Relaxed crystal structures

Cs2NiO2 (I4/mmm), relaxed in PBE:
{"group": "I4/mmm", "cell": {"a": 4.489, "c": 13.645}, "sites": [["Cs", "4e", 0, 0, 0.3516], ["Ni", "2a", 0, 0, 0], ["O", "4e", 0, 0, 0.1245]]}

Cs3NiO2 (P42/mnm), relaxed in PBE:
{"group": "P4_2/mnm", "cell": {"a": 6.59, "c": 7.987}, "sites": [["Ni", "2a", 0, 0, 0], ["Cs", "2b", 0, 0, 0.5], ["Cs", "4d", 0, 0.5, 0.25], ["O", "4f", 0.1898, 0.1898, 0]]}

Cs4NiAu2O2 (I4/mmm), relaxed in PBE:
{"group": "I4/mmm", "cell": {"a": 8.527, "c": 9.193}, "sites": [["Cs", "8f", 0.25, 0.25, 0.25], ["Ni", "2a", 0, 0, 0], ["Au", "4c", 0, 0.5, 0], ["O", "4e", 0, 0, 0.1849]]}

Ba3NiO4 (R-3c), relaxed in PBE:
{"group": "R-3c", "cell": {"a": 7.859, "c": 16.862}, "sites": [["Ba", "18e", 0.5848, 0, 0.25], ["Ni", "6a", 0, 0, 0.25], ["O", "18e", 0.2332, 0, 0.25], ["O", "6b", 0, 0, 0]]}

Cs4NiAu3O (Cm), relaxed in PBE:
{"group": "Cm", "cell": {"a": 15.159, "b": 12.581, "c": 15.505, "beta": 110.38}, "sites": [["Cs", "2a", 0, 0, 0], ["Cs", "2a", 0.0002, 0, 0.5058], ["Cs", "2a", 0.2468, 0, 0.7656], ["Cs", "2a", 0.2556, 0, 0.2405], ["Cs", "2a", 0.4912, 0, 0.0097], ["Cs", "2a", 0.5019, 0, 0.4829], ["Cs", "2a", 0.7408, 0, 0.7378], ["Cs", "2a", 0.7493, 0, 0.2548], ["Cs", "4b", 0.1158, 0.2384, 0.8716], ["Cs", "4b", 0.1294, 0.2591, 0.3758], ["Cs", "4b", 0.3674, 0.2433, 0.119], ["Cs", "4b", 0.3715, 0.2664, 0.6243], ["Ni", "2a", 0.1619, 0, 0.4001], ["Ni", "2a", 0.2437, 0, 0.0005], ["Ni", "2a", 0.5815, 0, 0.8474], ["Ni", "2a", 0.7497, 0, 0.4953], ["Au", "2a", 0.0151, 0, 0.2653], ["Au", "2a", 0.2862, 0, 0.5517], ["Au", "2a", 0.4588, 0, 0.6949], ["Au", "2a", 0.7294, 0, 0.9809], ["Au", "4b", 0.1195, 0.2546, 0.127], ["Au", "4b", 0.1206, 0.2442, 0.6274], ["Au", "4b", 0.37, 0.26, 0.8755], ["Au", "4b", 0.378, 0.2489, 0.3643], ["O", "2a", 0.1441, 0, 0.9061], ["O", "2a", 0.3432, 0, 0.0953], ["O", "2a", 0.6553, 0, 0.396], ["O", "2a", 0.8442, 0, 0.5943]]}

Cs4NiAg2O2 (I4/mmm), relaxed in PBE:
{"group": "I4/mmm", "cell": {"a": 8.609, "c": 9.459}, "sites": [["Cs", "8f", 0.25, 0.25, 0.25], ["Ni", "2a", 0, 0, 0], ["Ag", "4c", 0, 0.5, 0], ["O", "4e", 0, 0, 0.18]]}

Cs10Ni2O4Te3 (Pmmm), relaxed in PBE:
{"group": "Pmmm", "cell": {"a": 8.517, "b": 9.348, "c": 9.465}, "sites": [["Cs", "8A", 0.2581, 0.2341, 0.2381], ["Cs", "1c", 0, 0, 0.5], ["Cs", "1f", 0.5, 0.5, 0], ["Ni", "1a", 0, 0, 0], ["Ni", "1h", 0.5, 0.5, 0.5], ["Te", "1b", 0.5, 0, 0], ["Te", "1e", 0, 0.5, 0], ["Te", "1d", 0.5, 0, 0.5], ["O", "2q", 0, 0, 0.1825], ["O", "2t", 0.5, 0.5, 0.3188]]}

Cs4NiAg2O2 (P42/mmc), relaxed in PBE:
{"group": "P4_2/mmc", "cell": {"a": 8.916, "c": 8.594}, "sites": [["Cs", "8n", 0.2453, 0.2453, 0.25], ["Ni", "2c", 0, 0.5, 0], ["Ag", "2d", 0, 0.5, 0.5], ["Ag", "2b", 0.5, 0.5, 0], ["O", "4l", 0.309, 0, 0.5]]}
